Relaxed surfaces of La4NiO8 (Cmmm)

Miller indices refer to the conventional cell with roughly a = 5.3 Å, b = 12.7 Å, c = 5.3 Å. A slab's termination, or an adsorbate's site, needn't be the most stable one. Unless it was free, the lattice is the bulk crystal's, which may come from another functional.

A (112) slab (20 La, 5 Ni and 40 O atoms), relaxed in r2SCAN+U with the first 26 atoms held:
65
Lattice="6.8894 0 0 2.8019 11.1436 0 0 0 27.0063" pbc="T T F"
La 5.379 7.027 11.633
O 1.181 1.693 11.762
O 4.338 4.772 11.844
O 9.184 10.28 11.963
O 7.849 7.933 12.125
La 3.278 2.462 12.179
Ni 2.802 8.609 12.491
La 6.413 3.612 12.803
O 4.644 9.285 12.858
O 3.31 6.938 13.019
O 5.353 1.302 13.138
O 1.621 4.381 13.221
La 7.114 10.19 13.35
La 0.534 0.188 13.969
O 6.027 5.997 14.098
O 2.294 9.077 14.18
O 4.338 3.44 14.299
O 3.003 1.094 14.46
La 8.124 6.767 14.515
Ni 4.846 1.77 14.827
La 4.369 7.916 15.139
O 6.688 2.445 15.194
O 5.353 0.099 15.355
O 3.31 5.606 15.474
O 6.466 8.686 15.556
La 2.268 3.351 15.685
O 8.146 10.7 7.647
Ni 0.12 0.145 7.928
O 1.859 0.827 8.395
O 5.609 3.711 8.414
La 6.174 6.297 8.352
La 4.242 1.414 8.797
O 8.14 6.908 8.985
O 6.48 0.475 9.563
La 7.534 2.64 9.559
O 4.345 5.954 9.606
O 5.886 8.415 9.673
La 8.031 9.244 9.753
O 3.024 3.52 9.875
Ni 4.852 4.248 10.12
La 4.401 10.402 10.45
O 6.641 4.969 10.525
O 5.348 2.604 10.722
O 3.262 8.186 10.746
O 3.701 0.061 10.794
La 2.257 5.882 10.913
O 3.949 10.464 16.305
La 5.394 4.504 16.389
O 4.377 2.199 16.567
O 2.281 7.782 16.609
O 7.887 5.41 16.786
La 5.997 11.132 16.94
Ni 2.776 6.106 17.192
La 6.517 1.135 17.431
O 4.621 6.801 17.435
O 1.79 1.95 17.691
O 3.284 4.413 17.696
La 6.98 7.786 17.782
O 8.287 10.096 18.086
O 6.393 3.468 18.318
La 3.397 8.785 18.515
O 5.552 9.372 18.56
O 2.022 6.609 18.928
La 1.455 4.063 18.967
O 8.948 10.659 19.289

A (021) slab (12 La, 3 Ni and 24 O atoms), relaxed in r2SCAN+U with the first 13 atoms held:
39
Lattice="5.3066 0 0 -2.6533 8.2867 0 0 0 26.3559" pbc="T T F"
O 0 4.94 11.898
La 2.653 4.702 12.097
La 0 0.401 12.228
O 1.318 2.6 12.21
O 3.988 2.6 12.21
O 0 8.16 12.67
Ni 0 3.409 13.178
O 2.653 6.944 13.686
O -1.318 4.217 14.145
O 1.318 4.217 14.145
La 0 6.416 14.127
La 2.653 2.115 14.259
O 0 1.877 14.458
O 0 1.502 7.971
La 2.653 1.193 8.112
O -1.322 7.426 8.091
O 1.322 7.426 8.091
La 2.653 5.443 8.199
O 0 4.986 8.861
Ni 2.653 8.275 9.025
O 2.653 3.38 9.176
La 0 2.995 9.951
O 1.302 0.744 10.07
O 4.005 0.744 10.07
La 0 6.918 10.237
O 2.653 6.532 10.371
O 2.653 0.285 15.985
La 2.653 8.186 16.119
O -1.302 6.073 16.286
O 1.302 6.073 16.286
La 0 3.822 16.405
O 2.653 3.438 17.18
Ni 0 6.829 17.331
O 0 1.831 17.495
La 2.653 1.374 18.157
La 2.653 5.624 18.244
O -1.331 7.678 18.265
O 1.331 7.678 18.265
O 0 5.316 18.385

A (131) slab (16 La, 4 Ni and 32 O atoms), relaxed in r2SCAN+U with the first 20 atoms held:
52
Lattice="7.5104 0 0 -1.8862 8.4942 0 0 0 27.0465" pbc="T T F"
La 1.869 5.007 11.839
La 5.624 4.997 11.83
O 1.926 2.462 12.149
Ni 3.75 2.49 12.118
O 5.573 2.518 12.087
La -0.011 8.478 12.405
La 3.744 8.468 12.397
O 1.869 6.708 13.346
O 3.75 3.984 13.442
O 3.71 1.281 13.483
O 0.039 1.209 13.563
O 5.624 7 13.605
O -0.006 4.277 13.701
La 1.875 2.507 14.641
La 5.63 2.516 14.65
Ni 0 0 14.929
O 1.824 0.028 14.897
O 3.8 8.467 14.96
La -0.006 5.978 15.208
La 3.75 5.987 15.216
O -0.067 6.38 7.979
O 5.556 0.355 8.426
O 1.937 0.557 8.541
La 1.77 7.57 8.888
La 5.574 7.551 9.017
O 5.675 5.022 9.325
O 1.801 5.137 9.306
Ni -0.029 5.228 9.344
La 5.686 2.332 9.685
La 1.824 2.421 9.704
O -0.023 3.773 10.492
O -0.01 0.77 10.609
O 3.769 3.634 10.676
O -0.032 6.485 10.701
O 3.746 1 10.862
O 3.933 6.653 11.047
O 5.441 4.331 15.999
O 0.003 1.49 16.184
O 1.895 4.499 16.346
O 3.759 1.72 16.437
O 5.605 7.351 16.37
O 1.886 7.211 16.555
La 1.926 0.069 17.342
La 5.574 0.159 17.362
O 0.062 5.848 17.74
Ni 1.893 5.757 17.703
O 3.699 5.962 17.722
La 3.8 3.434 18.03
La 0.094 3.415 18.158
O 1.813 1.933 18.505
O 5.704 2.135 18.621
O 1.93 4.604 19.068

A (152) slab (24 La, 6 Ni and 48 O atoms), relaxed in r2SCAN+U with the first 32 atoms held:
78
Lattice="8.7011 0 0 0.0098 11.8696 0 0 0 26.8315" pbc="T T F"
O 6.637 8.878 11.292
La 4.219 3.559 11.388
O 0.94 8.307 11.573
O 2.906 5.932 11.786
La 8.329 10.68 11.971
O 5.911 5.361 12.067
O 8.542 4.745 12.174
O 5.833 11.236 12.155
La 3.424 11.867 12.265
Ni 5.465 9.493 12.548
La 7.506 7.118 12.83
O 2.378 2.371 12.921
O 5.096 7.75 12.94
O 5.009 1.754 13.029
La 2.601 8.305 13.124
O 8.013 1.183 13.309
O 1.288 10.679 13.522
La 6.701 3.557 13.707
O 4.293 10.108 13.803
O 4.205 4.112 13.891
O 6.923 9.491 13.91
La 1.796 4.743 14.001
Ni 3.837 2.369 14.284
La 5.887 11.865 14.567
O 3.468 0.626 14.676
O 0.76 7.117 14.657
O 3.391 6.501 14.765
La 0.972 1.182 14.861
O 6.395 5.93 15.045
O 8.361 3.555 15.259
La 5.083 8.303 15.443
O 2.664 2.984 15.539
O 1.382 11.295 7.832
La 2.826 1.2 8.486
O 0.407 1.74 8.547
O 3.932 10.842 8.645
La 6.79 2.637 8.874
Ni 0.233 0.004 9.099
O 2.901 7.37 9.21
La 2.139 9.524 9.298
O 4.909 1.416 9.521
O 8.406 10.179 9.486
O 8.397 4.205 9.581
O 5.666 4.733 9.605
La 5.849 10.86 9.733
O 2.477 3.008 10.05
O 7.59 0.633 10.18
La 1.192 6.105 10.245
O 1.513 0.052 10.443
O 7.497 6.568 10.472
La 4.908 6.979 10.541
Ni 7.126 4.807 10.808
La 0.491 2.419 11.132
O 6.757 3.035 11.207
O 4.032 9.56 11.257
O 5.269 2.302 15.575
O 2.545 8.827 15.625
La 0.109 9.443 15.699
Ni 2.176 7.055 16.024
La 4.394 4.883 16.291
O 1.804 5.293 16.359
O 7.788 11.81 16.388
La 8.11 5.757 16.587
O 1.712 11.229 16.651
O 6.825 8.854 16.782
La 3.452 1.002 17.098
O 3.635 7.129 17.226
O 0.895 1.683 17.345
O 0.904 7.657 17.251
O 4.393 10.446 17.311
La 7.163 2.338 17.534
O 6.4 4.492 17.622
Ni 0.367 11.858 17.733
La 2.511 9.225 17.957
O 5.369 1.019 18.186
O 0.193 10.122 18.285
La 6.476 10.662 18.345
O 7.919 0.567 19

A (112) slab (40 La, 10 Ni and 80 O atoms), relaxed in r2SCAN+U with the first 52 atoms held:
130
Lattice="11.4905 0 0 -3.3599 13.3629 0 0 0 27.3183" pbc="T T F"
La 6.447 3.178 11.633
La 4.767 9.859 11.633
O 4.006 3.638 11.844
O 0.25 5.949 11.762
O 2.326 10.32 11.844
O -1.43 12.63 11.762
O 10.529 0.282 11.963
O 8.849 6.963 11.963
O 7.928 1.004 12.125
O 6.248 7.685 12.125
La 1.507 4.103 12.179
La -0.173 10.784 12.179
Ni 7.352 6.063 12.491
Ni 5.672 12.745 12.491
La 3.387 1.343 12.803
La 1.707 8.024 12.803
O 8.457 4.442 12.858
O 6.777 11.123 12.858
O 5.856 5.164 13.019
O 4.176 11.845 13.019
O 0.888 1.807 13.138
O -0.792 8.489 13.138
O 2.964 6.178 13.221
O 1.284 12.859 13.221
La 9.938 2.267 13.35
La 8.258 8.949 13.35
La -1.367 6.21 13.969
La -3.047 12.891 13.969
O 5.606 2.299 14.098
O 3.926 8.981 14.098
O 7.682 6.67 14.18
O 6.002 13.351 14.18
O 2.714 3.313 14.299
O 1.034 9.995 14.299
La 6.863 0.453 14.515
O 0.113 4.035 14.46
La 5.183 7.134 14.515
O -1.567 10.717 14.46
Ni 1.218 2.414 14.827
Ni -0.462 9.095 14.827
La 7.063 4.374 15.139
La 5.383 11.056 15.139
O 2.322 0.792 15.194
O 0.643 7.473 15.194
O -0.279 1.514 15.355
O -1.958 8.195 15.355
O 4.564 4.839 15.474
O 2.884 11.52 15.474
O 8.32 2.528 15.556
O 6.64 9.21 15.556
La 2.123 5.299 15.685
La 0.443 11.98 15.685
O 1.654 0.935 7.603
O 9.197 7.955 7.986
Ni -3.027 13.15 7.955
La 6.173 2.388 8.249
O 3.765 2.398 8.334
La 1.458 3.145 8.364
O 1.634 8.83 8.4
La 4.296 8.922 8.356
O 6.811 12.889 8.477
O -1.986 11.792 8.582
O -0.043 4.804 8.739
La -0.859 9.684 8.866
O 5.345 7.15 8.968
O 6.973 0.572 9.075
O -1.514 7.349 9.092
La 2.912 0.117 9.4
O 8.042 3.129 9.463
La 0.992 6.7 9.529
O 3.478 10.595 9.614
O 5.312 3.946 9.704
O 6.232 9.683 9.716
O 2.685 4.698 9.803
La 9.193 1.105 9.904
La 7.586 7.796 9.868
O 0.837 11.294 9.861
Ni 3.78 3.06 10.11
Ni 1.963 9.681 10.117
La 9.551 4.843 10.365
La 7.713 11.582 10.374
O 2.156 2.174 10.466
O 3.078 8.127 10.521
O 4.761 1.476 10.606
O 0.462 8.794 10.709
O 7.087 5.501 10.754
O -2.41 9.752 10.768
O 5.317 12.17 10.794
La 4.59 5.963 10.93
La 2.877 12.611 10.953
O 10.516 3.034 11.156
O 9.544 5.443 16.162
La 3.98 2.514 16.388
La 2.334 9.229 16.366
O -0.107 9.67 16.525
O 1.483 2.976 16.564
O 7.62 12.088 16.55
O 4.748 13.045 16.609
O 3.809 7.001 16.712
O 5.492 0.35 16.797
O 6.414 6.303 16.853
La -2.503 10.257 16.944
La 10.509 3.634 16.953
Ni 4.79 5.416 17.208
Ni 3.247 12.158 17.201
La -0.623 7.372 17.414
La 0.985 0.681 17.451
O 5.885 3.779 17.515
O 4.373 10.546 17.457
O 3.258 4.531 17.614
O -1.021 12.157 17.603
O 1.732 11.245 17.705
La 7.578 1.777 17.789
O 0.528 5.348 17.856
La 5.659 8.36 17.918
O 10.084 1.128 18.226
O 1.597 7.905 18.243
O 3.225 1.327 18.35
La 6.07 12.156 18.452
O 8.613 3.673 18.579
O 7.196 10.047 18.736
O -1.601 8.951 18.841
O 3.576 13.01 18.918
La 7.113 5.332 18.955
O 4.805 6.079 18.985
La 0.914 12.918 18.962
La 2.397 6.089 19.069
O 10.864 0.522 19.332
Ni 8.238 8.69 19.363
O 6.916 7.542 19.715

A (171) slab (28 La, 7 Ni and 56 O atoms), relaxed in r2SCAN+U with the first 31 atoms held:
91
Lattice="7.5104 0 0 -1.8976 14.6003 0 0 0 27.1337" pbc="T T F"
O 5.624 6.97 11.77
O 0.04 11.182 11.95
Ni 1.863 11.22 11.932
O 3.687 11.257 11.913
O 0 0.869 12.093
O 3.755 1.039 12.445
La -0.017 13.65 12.643
La 3.738 13.644 12.631
O 1.824 9.578 12.726
O 5.663 9.481 12.773
La -0.006 5.41 12.856
La 3.75 5.415 12.867
O 5.63 3.419 13.053
O 1.875 3.59 13.405
O -0.062 7.877 13.549
O 3.8 7.802 13.585
Ni 5.624 7.839 13.567
O 1.863 12.089 13.729
O 5.619 12.259 14.08
La -0.011 10.264 14.267
La 3.744 10.269 14.278
O 1.914 6.101 14.408
O 5.585 6.198 14.361
La 0 2.035 14.502
La 3.755 2.029 14.491
O 1.88 0.039 14.689
O 5.636 0.209 15.04
O 0.051 4.421 15.22
Ni 1.875 4.459 15.202
O 3.699 4.497 15.184
O 5.624 8.709 15.364
O 3.721 2.043 7.365
La 1.783 0.951 7.896
O 1.57 13.845 8.036
La 5.351 0.662 8.058
O -0.057 6.446 8.074
O 5.611 13.681 8.562
O 1.902 3.145 8.846
Ni 3.717 3.192 8.825
O 5.511 3.31 8.793
O -0.011 7.233 9.317
O -0.142 1.569 9.37
La 1.842 5.638 9.402
La 5.653 5.634 9.423
O 3.778 6.95 9.353
La 0.253 12.314 9.517
O 6.024 10.512 9.575
La 4.195 11.798 9.71
O 1.837 0.155 10.192
O 1.892 10.396 10.214
Ni 5.595 14.589 10.231
O 3.751 14.498 10.29
O 3.693 4.093 10.549
O 0.019 4.283 10.837
La -0.246 8.991 11.042
La 5.62 2.419 11.063
La 1.734 2.476 11.083
O 5.691 12.975 11.101
O 1.867 12.887 11.161
La 3.447 8.439 11.25
O 1.982 6.597 11.515
O 1.756 9.082 15.619
La 0.291 7.239 15.884
O 5.558 2.704 16.032
O 1.871 2.791 15.973
La 3.984 6.688 16.092
La 2.004 13.203 16.05
La 5.628 13.259 16.071
O 3.719 11.396 16.297
O 0.045 11.586 16.585
O -0.013 1.181 16.844
O 3.799 0.924 16.942
Ni 5.654 1.09 16.903
O 1.846 5.282 16.92
La -0.457 3.881 17.424
La 3.485 3.364 17.617
O 5.224 5.167 17.558
La 1.896 10.041 17.732
La 5.596 10.045 17.711
O 3.749 8.446 17.817
O -0.039 8.729 17.78
O 3.881 14.11 17.764
O 5.738 12.369 18.341
Ni 0.021 12.486 18.309
O 1.836 12.534 18.287
O 5.637 1.998 18.571
La 0.284 0.416 19.076
O 2.168 1.834 19.097
O 3.795 9.233 19.059
La 3.852 0.128 19.238
O 0.017 13.635 19.769

A (113) slab (28 La, 7 Ni and 56 O atoms), relaxed in r2SCAN+U with the first 33 atoms held:
91
Lattice="6.8894 0 0 0.7581 15.6236 0 0 0 27.4234" pbc="T T F"
O 1.621 6.947 11.733
O 5.805 14.901 11.784
Ni 0 0 12.046
O 2.294 11.733 11.98
O 5.353 3.89 12.112
O 1.842 0.723 12.307
O 6.027 8.676 12.358
La 4.312 1.692 12.658
La 1.234 9.499 12.656
O 1.266 14.051 12.818
O 4.338 6.178 12.94
La 0.534 2.913 13.1
La 4.369 10.73 13.101
O 6.466 11.553 13.399
O 3.003 3.882 13.45
O 6.382 0.715 13.645
Ni 4.846 4.605 13.712
O 3.31 8.495 13.778
O 6.688 5.328 13.973
O 3.983 13.282 14.024
La 2.268 6.297 14.324
La 6.08 14.105 14.322
O 5.353 3.032 14.484
O 2.294 10.783 14.606
La 5.379 7.518 14.765
La 2.326 15.335 14.767
O 3.665 0.534 15.065
O 0.96 8.488 15.116
O 4.338 5.32 15.311
Ni 2.802 9.21 15.378
O 1.266 13.101 15.444
O 4.644 9.933 15.639
O 1.181 2.263 15.69
O 1.23 2.219 7.56
O 6.798 1.914 8.152
La 4.115 12.856 8.309
La 0.446 4.383 8.36
O 5.2 4.397 8.743
O 3.605 10.325 8.715
O 2.974 5.851 8.771
O 6.121 13.507 8.823
Ni 4.874 6.192 8.885
O 6.762 6.725 9.13
O 3.869 15.011 9.273
La 5.237 0.323 9.391
La 2.215 7.89 9.598
O 2.31 12.632 9.627
La 1.666 1.302 9.752
La 5.454 9.473 9.903
O 4.466 7.531 10.028
O 0.989 10.238 10.191
Ni 2.811 11.013 10.349
O 3.753 2.063 10.388
O 1.207 14.922 10.403
O 1.25 3.788 10.479
La 3.447 4.457 10.629
O 4.617 11.78 10.682
La 7.106 12.721 10.854
O 6.403 1.562 11.237
O 3.323 9.49 11.195
La 6.324 6.294 11.504
La 3.342 13.901 11.596
La 7.108 10.933 15.828
La 3.367 2.917 15.92
O 3.288 7.648 16.186
O 7.126 15.344 16.228
La 3.343 12.113 16.57
O 5.833 13.054 16.742
La 6.244 4.754 16.794
O 1.552 5.423 16.944
O 5.938 7.148 17.035
O 2.353 9.912 17.02
Ni 0.749 13.822 17.075
O 2.571 14.596 17.232
O 5.226 1.679 17.395
La 4.995 15.361 17.52
La 1.136 7.909 17.671
La 0.587 1.32 17.826
O 1.25 12.202 17.796
La 4.455 8.888 18.032
O 6.58 9.823 18.15
O 2.929 2.485 18.293
Ni 4.817 3.019 18.538
O 4.328 11.327 18.6
O 6.717 3.359 18.653
O 4.492 4.814 18.68
O 6.844 14.509 18.709
La 2.356 4.828 19.063
La 6.334 11.978 19.114
O 2.894 7.297 19.272
O 1.572 6.991 19.863

A (311) slab (28 La, 7 Ni and 56 O atoms), relaxed in r2SCAN+U with the first 33 atoms held:
91
Lattice="8.7011 0 0 -2.6558 12.3853 0 0 0 27.261" pbc="T T F"
O 1.459 1.337 11.705
O 4.767 7.792 11.654
O 0.222 9.241 11.937
Ni 0 0 11.967
O 5.823 3.144 11.996
O 4.587 11.048 12.228
O 1.278 4.593 12.279
La -0.382 3.071 12.576
La 2.631 9.255 12.578
O 4.283 4.978 12.785
O -1.484 11.272 12.812
La 5.837 0.795 13.021
La 0.168 6.996 13.019
O 1.521 11.657 13.318
O 6.913 5.203 13.369
O 8.333 0.721 13.601
Ni 5.455 3.865 13.631
O 2.577 7.009 13.66
O 3.996 2.528 13.892
O 6.733 8.458 13.943
La 2.041 0.735 14.242
La 5.073 6.936 14.24
O 1.036 8.844 14.449
O 6.627 2.752 14.476
La 2.591 4.66 14.685
La 5.623 10.861 14.683
O 0.93 3.137 14.982
O 3.667 9.068 15.033
O 5.087 4.586 15.265
Ni 2.209 7.73 15.294
O -0.669 10.875 15.324
O 0.75 6.393 15.556
O 3.487 12.323 15.607
O 3.448 12.359 7.557
O 7.06 0.917 8.167
La -1.618 8.003 8.304
La 4.467 1.601 8.398
Ni 3.898 4.864 8.644
O 5.327 6.223 8.551
O 0.884 7.523 8.63
O 2.473 3.656 8.81
O 2.441 0.72 8.911
O 5.284 9.201 9.096
La 0.41 1.662 9.3
O 5.089 3.411 9.504
La 3.566 7.718 9.507
O -0.616 9.621 9.481
La 4.038 11.463 9.708
La 1.078 5.398 9.837
O -0.538 3.867 10.176
O 2.105 9.723 10.151
O 3.482 5.47 10.31
Ni 0.6 8.476 10.271
O -2.304 11.671 10.291
O 4.819 0.457 10.452
O -0.913 7.182 10.555
La 6.046 5.207 10.72
La 0.207 11.587 10.761
O 7.54 1.123 11.112
O 1.729 7.369 11.182
La 3.397 3.264 11.376
La 6.472 9.314 11.503
La 1.782 10.801 15.758
La 7.513 4.466 15.885
O 0.48 0.362 16.079
O 3.37 6.608 16.149
La 4.864 2.523 16.541
La -0.654 8.528 16.5
O 3.121 0.549 16.706
O 6.091 7.274 16.809
O 7.428 2.261 16.951
O 1.857 8.445 16.97
Ni -1.048 11.639 16.99
O 2.746 3.863 17.085
O 6.149 10.392 17.11
La 1.131 2.332 17.424
La 4.216 8.653 17.553
La 7.344 0.012 17.754
O 5.82 4.319 17.757
O 0.169 10.495 17.78
La 1.798 6.068 17.961
O 2.97 10.915 18.165
O -0.232 7.01 18.35
O -0.265 4.074 18.451
O 1.325 0.207 18.631
Ni 7.012 2.866 18.617
O 5.583 1.507 18.71
La 6.442 6.129 18.863
La 1.171 12.112 18.957
O 3.85 6.813 19.094
O 4.806 7.757 19.704
